Relaxed structures: P41212 MgAs4(100) on P-3m1 HfS2(0001)

2 cells of MgAs4(100) on 15 of HfS2(0001), with [010] along [11-20]; the film is strained by +0.8% and −0.8% in the plane and −0.1% along its normal. The learned potential PET-MAD placed the film on the substrate, for up to three pairs of terminations. DFT then relaxed up to 6 Å on each side of the interface, with the rest of the substrate held and the rest of the film rigid, and the same atoms of each slab alone.

The strained slab of P41212 MgAs4(100) alone (144 As and 36 Mg atoms), relaxed in r2SCAN+rVV10:
180
Lattice="-10.8895 0 0 5.4447 -15.7176 0 0 0 40.32" pbc="T T F"
As -7.17 -8.173 7.326
As -1.725 -8.173 7.326
Mg -5.633 -10.25 7.444
Mg -0.189 -10.25 7.443
As -1.191 -12.65 7.907
As 4.255 -12.65 7.908
As -3.245 -9.674 8.396
As 2.199 -9.674 8.396
As -4.764 -13.88 8.94
As 0.68 -13.879 8.941
Mg -6.169 -6.86 9.407
Mg -0.724 -6.86 9.406
As -2.02 -11.361 9.768
As 3.424 -11.361 9.768
As -4.479 -8.703 10.255
As 0.965 -8.703 10.255
As -4.962 -4.666 10.516
As 0.483 -4.666 10.516
As -0.564 -15.141 10.635
As 4.881 -15.142 10.635
As -3.841 -12.62 10.815
As 1.604 -12.62 10.815
As -9.827 -0.951 11.13
As -4.383 -0.951 11.131
As -8.147 -7.424 11.203
As -2.702 -7.424 11.203
As -6.844 -3.504 11.581
As -1.399 -3.504 11.581
Mg -5.492 -10.675 11.768
Mg -0.048 -10.675 11.768
Mg -2.792 -14.543 12.365
Mg 2.653 -14.543 12.365
As -4.151 -5.903 12.454
As 1.293 -5.903 12.454
As -7.042 -8.702 12.921
As -1.598 -8.702 12.921
As -5.445 -2.097 13.042
As 0 -2.097 13.042
As -1.165 -12.601 13.291
As 4.28 -12.601 13.291
As -7.729 -4.732 13.501
As -2.284 -4.732 13.501
As -3.502 -9.914 13.765
As 1.942 -9.914 13.765
As -7.298 -0.825 13.955
As -1.853 -0.825 13.955
As -4.824 -13.84 14.353
As 0.621 -13.84 14.353
Mg -6.106 -6.72 14.474
Mg -0.661 -6.72 14.474
Mg -8.829 -2.788 15.045
Mg -3.384 -2.788 15.045
As -2.102 -11.386 15.167
As 3.343 -11.386 15.167
As -4.575 -8.683 15.565
As 0.869 -8.683 15.565
As -0.78 -15.311 15.755
As 4.665 -15.311 15.755
As -5.003 -4.753 15.988
As 0.442 -4.753 15.988
As -3.915 -12.612 16.231
As 1.53 -12.612 16.231
As -8.137 -7.453 16.463
As -2.693 -7.453 16.463
As -9.787 -0.824 16.654
As -4.342 -0.824 16.654
As -6.816 -3.526 17.052
As -1.371 -3.526 17.052
Mg -5.534 -10.647 17.173
Mg -0.089 -10.647 17.173
Mg -2.811 -14.579 17.745
Mg 2.633 -14.579 17.745
As -4.093 -5.981 17.866
As 1.352 -5.981 17.866
As -7.065 -8.684 18.264
As -1.62 -8.684 18.264
As -5.415 -2.055 18.455
As 0.03 -2.055 18.455
As -1.192 -12.613 18.687
As 4.252 -12.613 18.687
As -7.725 -4.754 18.929
As -2.28 -4.754 18.929
As -3.502 -9.914 19.162
As 1.942 -9.914 19.162
As -7.298 -0.825 19.353
As -1.853 -0.825 19.353
As -4.824 -13.84 19.751
As 0.621 -13.84 19.751
Mg -6.106 -6.72 19.872
Mg -0.661 -6.72 19.872
Mg -8.829 -2.788 20.443
Mg -3.384 -2.788 20.443
As -2.102 -11.386 20.565
As 3.343 -11.386 20.565
As -4.575 -8.683 20.963
As 0.869 -8.683 20.963
As -0.78 -15.311 21.153
As 4.665 -15.311 21.153
As -5.003 -4.753 21.386
As 0.442 -4.753 21.386
As -3.915 -12.612 21.628
As 1.53 -12.612 21.628
As -8.137 -7.453 21.861
As -2.693 -7.453 21.861
As -9.787 -0.824 22.052
As -4.342 -0.824 22.052
As -6.816 -3.526 22.45
As -1.371 -3.526 22.45
Mg -5.534 -10.647 22.571
Mg -0.089 -10.647 22.571
Mg -2.811 -14.579 23.142
Mg 2.633 -14.579 23.142
As -4.093 -5.981 23.264
As 1.352 -5.981 23.264
As -7.065 -8.684 23.662
As -1.62 -8.684 23.662
As -5.415 -2.055 23.852
As 0.03 -2.055 23.852
As -1.192 -12.613 24.085
As 4.252 -12.613 24.085
As -7.725 -4.754 24.327
As -2.28 -4.754 24.327
As -3.502 -9.914 24.56
As 1.942 -9.914 24.56
As -7.298 -0.825 24.751
As -1.853 -0.825 24.751
As -4.824 -13.84 25.149
As 0.621 -13.84 25.149
Mg -6.106 -6.72 25.27
Mg -0.661 -6.72 25.27
Mg -8.829 -2.788 25.841
Mg -3.384 -2.788 25.841
As -2.102 -11.386 25.963
As 3.343 -11.386 25.963
As -4.575 -8.683 26.36
As 0.869 -8.683 26.36
As -0.78 -15.311 26.551
As 4.665 -15.311 26.551
As -5.003 -4.753 26.784
As 0.442 -4.753 26.784
As -3.893 -12.611 27.011
As 1.552 -12.611 27.011
As -8.14 -7.458 27.268
As -2.695 -7.458 27.268
As -9.765 -0.794 27.385
As -4.32 -0.794 27.385
As -6.881 -3.584 27.813
As -1.436 -3.584 27.813
Mg -5.469 -10.668 27.999
Mg -0.025 -10.668 27.999
Mg -2.782 -14.518 28.553
Mg 2.663 -14.518 28.553
As -4.125 -6.005 28.691
As 1.319 -6.005 28.691
As -7.147 -8.746 29.05
As -1.703 -8.746 29.05
As -5.462 -2.064 29.082
As -0.017 -2.064 29.082
As -1.133 -12.604 29.521
As 4.312 -12.604 29.521
As -7.717 -4.808 29.735
As -2.273 -4.808 29.735
As -3.502 -9.97 29.852
As 1.942 -9.97 29.852
As -7.232 -0.801 30.047
As -1.788 -0.801 30.047
As -4.765 -13.852 30.518
As 0.68 -13.852 30.518
Mg -8.931 -2.644 30.804
Mg -3.486 -2.644 30.804
As -2.144 -11.324 31.341
As 3.301 -11.324 31.341
As -0.516 -15.567 31.884
As 4.929 -15.567 31.884
As -3.927 -12.59 32.418
As 1.518 -12.59 32.418
Mg -2.919 -14.983 32.821
Mg 2.526 -14.983 32.821
As -9.869 -1.359 32.91
As -4.424 -1.359 32.91
